Relaxed crystal structures

Ni2AlO4 (P4332), relaxed in r2SCAN:
{"group": "P4_332", "cell": {"a": 8.092}, "sites": [["Ni", "4b", 0.625, 0.625, 0.625], ["Ni", "12d", 0.125, 0.3784, 0.8716], ["Al", "8c", 0.0031, 0.0031, 0.0031], ["O", "8c", 0.3732, 0.3732, 0.3732], ["O", "24e", 0.1242, 0.1123, 0.3759]]}

Ca3Y3Ni4Al6O24 (R-3c), relaxed in r2SCAN:
{"group": "R-3c", "cell": {"a": 17.03, "c": 10.36}, "sites": [["Ca", "18e", 0.374, 0, 0.25], ["Y", "18e", 0.8739, 0, 0.25], ["Ni", "6b", 0, 0, 0], ["Ni", "18d", 0.5, 0, 0], ["Al", "36f", 0.0396, 0.2088, 0.085], ["O", "36f", 0.0069, 0.0944, 0.1156], ["O", "36f", 0.0437, 0.2808, 0.3781], ["O", "36f", 0.0631, 0.2394, 0.9193], ["O", "36f", 0.0722, 0.5434, 0.8504]]}

NaNi3Al4O12 (Amm2), relaxed in r2SCAN:
{"group": "Amm2", "cell": {"a": 10.406, "b": 8.399, "c": 4.836}, "sites": [["Ni", "2a", 0, 0, 0.6667], ["Na", "2b", 0.5, 0, 0.0268], ["Ni", "4c", 0.2246, 0, 0.0188], ["Al", "8f", 0.2381, 0.3346, 0.0208], ["O", "4c", 0.1346, 0, 0.3706], ["O", "8f", 0.131, 0.1553, 0.8399], ["O", "4c", 0.326, 0, 0.703], ["O", "8f", 0.3183, 0.1632, 0.1829]]}

Na3Ni7Al6O24 (Amm2), relaxed in r2SCAN:
{"group": "Amm2", "cell": {"a": 21.684, "b": 8.347, "c": 4.829}, "sites": [["Ni", "2a", 0, 0, 0.6667], ["Ni", "4c", 0.1079, 0, 0.0186], ["Al", "8f", 0.1144, 0.3344, 0.0202], ["O", "4c", 0.0646, 0, 0.3701], ["O", "8f", 0.0629, 0.1559, 0.8398], ["O", "4c", 0.1566, 0, 0.7029], ["O", "8f", 0.1531, 0.1631, 0.1829], ["Na", "4c", 0.2397, 0, 0.0283], ["Al", "4c", 0.3695, 0, -0.3208], ["Ni", "8f", 0.3696, 0.1673, 0.1792], ["O", "4c", 0.325, 0, 0.3385], ["O", "8f", 0.3251, 0.3325, 0.3492], ["O", "4c", 0.4142, 0, 0.0199], ["O", "8f", 0.414, 0.3326, 1.0092], ["Na", "2b", 0.5, 0, 0.3282]]}

NaNi3Al4O12 (C2/m), relaxed in r2SCAN:
{"group": "C2/m", "cell": {"a": 4.854, "b": 8.42, "c": 10.647, "beta": 106.9}, "sites": [["Ni", "2a", 0, 0, 0], ["Na", "2c", 1, 0, 0.5], ["Ni", "4i", 0.8267, 0, 0.2207], ["Al", "8j", 0.8366, 0.3371, 0.2338], ["O", "4i", 0.4206, 0, 0.1299], ["O", "8j", 0.9474, 0.1531, 0.1229], ["O", "4i", 0.2115, 0, 0.3244], ["O", "8j", 0.7263, 0.1649, 0.3144]]}

Na3Ni7Al6O24 (Amm2), relaxed in HSE06:
{"group": "Amm2", "cell": {"a": 21.853, "b": 8.324, "c": 4.812}, "sites": [["Ni", "2a", 0, 0, 0.6667], ["Ni", "4c", 0.107, 0, 0.017], ["Al", "8f", 0.1132, 0.3342, 0.0188], ["O", "4c", 0.064, 0, 0.3694], ["O", "8f", 0.0622, 0.1546, 0.8388], ["O", "4c", 0.1549, 0, 0.7048], ["O", "8f", 0.1515, 0.1623, 0.1806], ["Na", "4c", 0.239, 0, 0.0283], ["Al", "4c", 0.3692, 0, 0.6785], ["Ni", "8f", 0.3692, 0.1672, 0.1786], ["O", "4c", 0.3254, 0, 0.3359], ["O", "8f", 0.3256, 0.3318, 0.3492], ["O", "4c", 0.4131, 0, 0.0212], ["O", "8f", 0.4129, 0.3319, 0.0078], ["Na", "2b", 0.5, 0, 0.3262]]}

Na5Ni5Al8O24 (Amm2), relaxed in r2SCAN:
{"group": "Amm2", "cell": {"a": 21.169, "b": 8.431, "c": 4.879}, "sites": [["Ni", "2a", 0, 0, 0.6667], ["Al", "4c", 0.111, 0, 0.0212], ["Al", "8f", 0.1122, 0.3338, 0.0131], ["O", "4c", 0.065, 0, 0.3647], ["O", "8f", 0.0642, 0.1558, 0.8367], ["O", "4c", 0.1605, 0, 0.6853], ["O", "8f", 0.1564, 0.1686, 0.1806], ["Na", "8f", 0.2343, 0.1689, 0.855], ["O", "4c", 0.321, 0, 0.0098], ["O", "8f", 0.3209, 0.3311, 0.0124], ["Al", "4c", 0.3679, 0, 0.6746], ["Ni", "8f", 0.3668, 0.1667, 0.1778], ["O", "4c", 0.412, 0, 0.3378], ["O", "8f", 0.4121, 0.1675, 0.8488], ["Na", "2b", 0.5, 0, 0.0351]]}

Na7Ni3Al10O24 (Amm2), relaxed in r2SCAN:
{"group": "Amm2", "cell": {"a": 20.927, "b": 8.497, "c": 4.911}, "sites": [["Ni", "2a", 0, 0, 0.6667], ["Al", "4c", 0.1123, 0, 0.013], ["Al", "8f", 0.113, 0.3331, 0.0127], ["O", "4c", 0.0662, 0, 0.3642], ["O", "8f", 0.0661, 0.156, 0.835], ["O", "4c", 0.1645, 0, 0.6788], ["O", "8f", 0.1595, 0.1668, 0.1793], ["Na", "8f", 0.2398, 0.1667, 0.8462], ["Na", "4c", 0.2398, 0, 0.3453], ["O", "4c", 0.3175, 0, 0.0137], ["O", "8f", 0.3175, 0.3328, 0.0121], ["Ni", "4c", 0.3637, 0, 0.6793], ["Al", "8f", 0.3703, 0.1667, 0.1792], ["O", "4c", 0.411, 0, 0.3577], ["O", "8f", 0.411, 0.1608, 0.8401], ["Na", "2b", 0.5, 0, 0.6792]]}

Na9Ni7Al12O36 (Amm2), relaxed in r2SCAN:
{"group": "Amm2", "cell": {"a": 32.176, "b": 8.434, "c": 4.883}, "sites": [["Ni", "2a", 0, 0, 0.6667], ["Al", "4c", 0.0732, 0, 0.0131], ["Al", "8f", 0.0736, 0.333, 0.0125], ["O", "4c", 0.043, 0, 0.3634], ["O", "8f", 0.043, 0.1565, 0.8354], ["O", "4c", 0.1071, 0, 0.6786], ["O", "8f", 0.1041, 0.1667, 0.1792], ["Na", "8f", 0.1563, 0.1667, 0.8462], ["Na", "4c", 0.1563, 0, 0.3453], ["O", "4c", 0.2069, 0, 0.0142], ["O", "8f", 0.2069, 0.3326, 0.0122], ["Ni", "4c", 0.2371, 0, 0.6796], ["Al", "8f", 0.2413, 0.1667, 0.1794], ["O", "4c", 0.268, 0, 0.358], ["O", "8f", 0.268, 0.1608, 0.8405], ["Na", "4c", 0.3255, 0, 0.6805], ["O", "4c", 0.3827, 0, -0.0106], ["O", "8f", 0.3829, 0.3326, 0.0008], ["Al", "4c", 0.4125, 0, 0.3305], ["Ni", "8f", 0.4125, 0.1673, 0.8306], ["O", "4c", 0.4423, 0, 0.6718], ["O", "8f", 0.4421, 0.3327, 0.6602], ["Na", "2b", 0.5, 0, 0.9784]]}

Na9Ni7Al12O36 (C2/m), relaxed in r2SCAN:
{"group": "C2/m", "cell": {"a": 4.888, "b": 8.438, "c": 32.033, "beta": 94}, "sites": [["Ni", "2a", 0, 0, 0], ["Al", "4i", 0.3434, 0, 0.0713], ["Al", "8j", 0.3356, 0.3351, 0.071], ["O", "4i", 0.6702, 0, 0.0414], ["O", "8j", 0.1451, 0.154, 0.0399], ["O", "4i", 0.0205, 0, 0.105], ["O", "8j", 0.5162, 0.1691, 0.1018], ["Na", "8j", 0.2086, 0.1669, 0.1544], ["Na", "4i", 0.7082, 0, 0.1544], ["O", "4i", 0.4001, 0, 0.2053], ["O", "8j", 0.3981, 0.3326, 0.2053], ["Ni", "4i", 0.0793, 0, 0.2357], ["Al", "8j", 0.5811, 0.1667, 0.24], ["O", "4i", 0.7721, 0, 0.2669], ["O", "8j", 0.2544, 0.1608, 0.2669], ["Na", "4i", 0.1206, 0, 0.3247], ["O", "4i", 0.4553, 0, 0.3824], ["O", "8j", 0.4669, 0.3326, 0.3826], ["Al", "4i", 0.8102, 0, 0.4124], ["Ni", "8j", 0.3102, 0.1673, 0.4124], ["O", "4i", 0.1651, 0, 0.4423], ["O", "8j", 0.1535, 0.3327, 0.4422], ["Na", "2d", 0.5, 0, 0.5]]}

LiBaNi2Al4O11 (R-3m), relaxed in r2SCAN:
{"group": "R-3m", "cell": {"a": 5.616, "c": 40.896}, "sites": [["Ba", "6c", 0, 0, 0.3021], ["Li", "6c", 0, 0, 0.3784], ["Ni", "3b", 0, 0, 0.5], ["Ni", "3a", 0, 0, 0], ["Ni", "6c", 0, 0, 0.0613], ["Al", "6c", 0, 0, 0.1516], ["Al", "18h", 0.499, 0.501, 0.1092], ["O", "6c", 0, 0, 0.4218], ["O", "6c", 0, 0, 0.1972], ["O", "18h", 0.1446, 0.8554, 0.0299], ["O", "18h", 0.8281, 0.1719, 0.085], ["O", "18h", 0.171, 0.829, 0.1368]]}

Na10Ni7Al12O36 (C2), relaxed in r2SCAN:
{"group": "C2", "cell": {"a": 4.889, "b": 8.449, "c": 32.409, "beta": 93.46}, "sites": [["Ni", "2a", 0, 0, 0], ["Na", "2a", 0, 0.3336, 0], ["Al", "4c", 0.3635, 0.0012, 0.0766], ["Al", "4c", 0.3659, 0.3331, 0.0766], ["Al", "4c", 0.3626, 0.6659, 0.0766], ["O", "4c", 0.6991, -0.001, 0.0457], ["O", "4c", 0.1764, 0.1603, 0.0457], ["O", "4c", 0.1796, 0.8409, 0.0457], ["O", "4c", 0.0436, 0.0001, 0.1092], ["O", "4c", 0.5428, 0.1667, 0.1072], ["O", "4c", 0.5428, 0.8334, 0.1073], ["Na", "4c", 0.2302, 0.1669, 0.1587], ["Na", "4c", 0.2307, 0.8333, 0.1587], ["Na", "4c", 0.7301, -0.0001, 0.1587], ["O", "4c", 0.4186, 0.0001, 0.2091], ["O", "4c", 0.4169, 0.3327, 0.209], ["O", "4c", 0.4168, 0.6673, 0.209], ["Ni", "4c", 0.0961, 0.0001, 0.239], ["Al", "4c", 0.5977, 0.1668, 0.2433], ["Al", "4c", 0.5976, 0.8333, 0.2433], ["O", "4c", 0.7868, 0, 0.2698], ["O", "4c", 0.2692, 0.1609, 0.2698], ["O", "4c", 0.2692, 0.8392, 0.2698], ["Na", "4c", 0.1316, 0, 0.3269], ["O", "4c", 0.4618, 0, 0.384], ["O", "4c", 0.4734, 0.3326, 0.3841], ["O", "4c", 0.4734, 0.6674, 0.3841], ["Al", "4c", 0.8149, 0, 0.4135], ["Ni", "4c", 0.3149, 0.1673, 0.4135], ["Ni", "4c", 0.3149, 0.8327, 0.4135], ["O", "4c", 0.168, 0, 0.4431], ["O", "4c", 0.1564, 0.3327, 0.4429], ["O", "4c", 0.1564, 0.6674, 0.4429], ["Na", "2b", 0, 0.5, 0.5]]}

Na10Ni7Al12O36 (C2/m), relaxed in r2SCAN:
{"group": "C2/m", "cell": {"a": 4.867, "b": 8.416, "c": 31.836, "beta": 89.44}, "sites": [["Ni", "2a", 0, 0, 0], ["O", "4i", 0.6724, 0, 0.044], ["O", "8j", 0.1557, 0.1575, 0.0435], ["Ni", "4i", 0.3261, 0, 0.0747], ["Al", "8j", 0.3207, 0.333, 0.0745], ["O", "4i", -0.0005, 0, 0.1065], ["O", "8j", 0.4874, 0.1682, 0.105], ["Na", "8j", 0.6632, 0.3356, 0.1597], ["O", "4i", 0.3269, 0, 0.2138], ["O", "8j", 0.8359, 0.1662, 0.2138], ["Ni", "4i", -0.0025, 0, 0.2447], ["Al", "8j", -0.0026, 0.3347, 0.2448], ["O", "4i", 0.6681, 0, 0.2757], ["O", "8j", 0.159, 0.1662, 0.2758], ["Na", "8j", 0.3317, 0.3359, 0.3298], ["O", "4i", 0.9952, 0, 0.384], ["O", "8j", 0.5043, 0.1662, 0.3839], ["Ni", "4i", 0.6658, 0, 0.4149], ["Al", "8j", 0.6658, 0.3347, 0.4149], ["O", "4i", 0.3365, 0, 0.4458], ["O", "8j", 0.8273, 0.1662, 0.4459], ["Na", "4h", 0, 0.3359, 0.5]]}

Na10Ni7Al12O36 (C2/m), relaxed in HSE06:
{"group": "C2/m", "cell": {"a": 4.854, "b": 8.397, "c": 32.022, "beta": 89.5}, "sites": [["Ni", "2a", 0, 0, 0], ["O", "4i", 0.6656, 0, 0.045], ["O", "8j", 0.1532, 0.1567, 0.0443], ["Ni", "4i", 0.3222, 0, 0.0752], ["Al", "8j", 0.317, 0.333, 0.0749], ["O", "4i", -0.0004, 0, 0.1065], ["O", "8j", 0.4828, 0.1674, 0.1052], ["Na", "8j", 0.6601, 0.3353, 0.16], ["O", "4i", 0.3224, 0, 0.2144], ["O", "8j", 0.8342, 0.1653, 0.2144], ["Ni", "4i", -0.005, 0, 0.245], ["Al", "8j", -0.0051, 0.3346, 0.245], ["O", "4i", 0.6677, 0, 0.2756], ["O", "8j", 0.1556, 0.1653, 0.2756], ["Na", "8j", 0.33, 0.3357, 0.33], ["O", "4i", 0.9923, 0, 0.3844], ["O", "8j", 0.5043, 0.1653, 0.3843], ["Ni", "4i", 0.665, 0, 0.415], ["Al", "8j", 0.665, 0.3346, 0.415], ["O", "4i", 0.3376, 0, 0.4456], ["O", "8j", 0.8257, 0.1653, 0.4456], ["Na", "4h", 0, 0.3357, 0.5]]}
